Relaxed structures: Ag(111) on TiAl-ended Ti3AlC(111) (antiperovskite structure)

The metal film is strained to fit the substrate, and the learned potential PET-MAD placed it. DFT then relaxed the substrate's upper half and the film's two nearest planes, with the rest of the film rigid.

The substrate's slab alone (12 Al, 12 C and 36 Ti atoms), relaxed in r2SCAN+rVV10:
60
Lattice="0 10.1908 0 -8.8255 5.0954 0 0 0 28.8692" pbc="T T F"
C -2.943 1.7 5.5
C -5.884 6.795 5.5
C -0.001 6.795 5.5
Ti -1.479 0.854 6.455
Ti -2.943 3.39 6.454
Ti -7.349 5.949 6.453
Ti -4.421 5.949 6.455
Ti -1.465 5.949 6.453
Ti -5.885 8.485 6.454
Ti -0.001 8.485 6.454
Ti -7.363 11.044 6.455
Ti -4.407 11.045 6.453
Al -5.884 3.397 6.577
Al -0.001 3.397 6.577
Al -2.942 8.492 6.577
C 0 0 7.68
C -2.942 5.096 7.68
C -5.884 10.191 7.68
Al -2.942 1.698 8.925
Ti 0 1.698 8.925
Ti -7.355 4.246 8.925
Ti -4.413 4.246 8.925
Ti -1.471 4.246 8.925
Al -5.884 6.794 8.925
Ti -2.942 6.794 8.925
Al 0 6.794 8.925
Ti -7.355 9.342 8.925
Ti -4.413 9.342 8.925
Ti -1.471 9.342 8.925
Ti -5.884 11.889 8.925
C -0.001 3.399 10.121
C -2.946 8.491 10.12
C -5.883 13.586 10.121
Ti -1.486 2.533 11.298
Ti -4.424 2.557 11.344
Ti -5.892 5.111 11.301
Al -2.943 5.095 11.34
Ti -0.008 5.084 11.344
Ti -7.362 7.633 11.322
Ti -4.403 7.642 11.342
Ti -1.455 7.64 11.299
Al -5.886 10.19 11.332
Ti -2.936 10.189 11.322
Al -0.003 10.189 11.345
Ti -7.361 12.747 11.322
C -5.887 6.797 12.538
C 0.001 6.789 12.538
C -2.95 11.887 12.537
Ti -1.45 0.876 13.66
Ti -2.864 3.409 13.666
Ti -7.352 5.904 13.656
Ti -4.444 5.872 13.668
Ti -1.527 6.01 13.67
Ti -5.911 8.505 13.665
Ti -0.047 8.497 13.664
Ti -4.409 11.006 13.673
Ti -7.336 11.059 13.673
Al 0.001 3.398 13.786
Al -2.95 8.495 13.796
Al -5.891 13.582 13.786

The substrate's slab alone (12 Al, 12 C and 36 Ti atoms), relaxed in r2SCAN+rVV10:
60
Lattice="0 10.1908 0 -8.8255 5.0954 0 0 0 28.8692" pbc="T T F"
C -2.943 1.7 5.5
C -5.884 6.795 5.5
C -0.001 6.795 5.5
Ti -1.479 0.854 6.455
Ti -2.943 3.39 6.454
Ti -7.349 5.949 6.453
Ti -4.421 5.949 6.455
Ti -1.465 5.949 6.453
Ti -5.885 8.485 6.454
Ti -0.001 8.485 6.454
Ti -7.363 11.044 6.455
Ti -4.407 11.045 6.453
Al -5.884 3.397 6.577
Al -0.001 3.397 6.577
Al -2.942 8.492 6.577
C 0 0 7.68
C -2.942 5.096 7.68
C -5.884 10.191 7.68
Al -2.942 1.698 8.925
Ti 0 1.698 8.925
Ti -7.355 4.246 8.925
Ti -4.413 4.246 8.925
Ti -1.471 4.246 8.925
Al -5.884 6.794 8.925
Ti -2.942 6.794 8.925
Al 0 6.794 8.925
Ti -7.355 9.342 8.925
Ti -4.413 9.342 8.925
Ti -1.471 9.342 8.925
Ti -5.884 11.889 8.925
C -5.884 3.397 10.126
C 0 3.397 10.126
C -2.942 8.492 10.126
Al 0 0.001 11.342
Ti -4.41 2.547 11.326
Ti -1.473 2.546 11.328
Ti -5.883 5.098 11.327
Al -2.942 5.096 11.342
Ti 0 5.098 11.327
Ti -7.352 7.642 11.326
Ti -4.415 7.642 11.328
Ti -1.468 7.642 11.326
Al -5.884 10.192 11.342
Ti -2.941 10.193 11.327
Ti -7.356 12.737 11.328
C -2.943 1.699 12.548
C -5.884 6.794 12.548
C -0.001 6.794 12.548
Ti -1.457 0.841 13.668
Ti -2.943 3.416 13.667
Ti -7.371 5.937 13.668
Ti -4.399 5.937 13.668
Ti -1.488 5.937 13.668
Ti -5.885 8.511 13.667
Ti -0.001 8.511 13.667
Ti -7.341 11.032 13.668
Ti -4.43 11.032 13.668
Al -5.885 3.397 13.819
Al -0.001 3.398 13.819
Al -2.943 8.493 13.819

The strained film alone (52 Ag atoms), relaxed in r2SCAN+rVV10:
52
Lattice="0 10.1908 0 -8.8255 5.0954 0 0 0 28.8692" pbc="T T F"
Ag -0.509 2.684 15.878
Ag -3.224 3.468 15.878
Ag -5.94 4.252 15.878
Ag -8.655 5.036 15.878
Ag -1.188 5.428 15.878
Ag -3.903 6.212 15.878
Ag -6.619 6.996 15.878
Ag -1.866 8.171 15.878
Ag -4.582 8.955 15.878
Ag -7.297 9.739 15.878
Ag -2.545 10.915 15.878
Ag -5.261 11.699 15.878
Ag -7.976 12.483 15.878
Ag -2.093 2.292 18.273
Ag -4.808 3.076 18.273
Ag -0.056 4.252 18.273
Ag -2.771 5.036 18.273
Ag -5.487 5.819 18.273
Ag -8.203 6.603 18.273
Ag -0.735 6.995 18.273
Ag -3.45 7.779 18.273
Ag -6.166 8.563 18.273
Ag -1.414 9.739 18.273
Ag -4.129 10.523 18.273
Ag -6.845 11.307 18.273
Ag -7.524 14.051 18.273
Ag -0.96 1.117 20.66
Ag -1.639 3.861 20.66
Ag -4.354 4.645 20.66
Ag -7.07 5.428 20.66
Ag -2.317 6.604 20.66
Ag -5.033 7.388 20.66
Ag -7.748 8.172 20.66
Ag -0.281 8.564 20.66
Ag -2.996 9.348 20.66
Ag -5.712 10.132 20.66
Ag -8.427 10.916 20.66
Ag -3.675 12.092 20.66
Ag -6.391 12.876 20.66
Ag -0.507 2.685 23.013
Ag -3.223 3.469 23.013
Ag -5.938 4.253 23.013
Ag -8.654 5.037 23.013
Ag -1.186 5.429 23.013
Ag -3.901 6.212 23.013
Ag -6.617 6.996 23.013
Ag -1.865 8.172 23.013
Ag -4.58 8.956 23.013
Ag -7.296 9.74 23.013
Ag -2.544 10.916 23.013
Ag -5.259 11.7 23.013
Ag -7.975 12.484 23.013
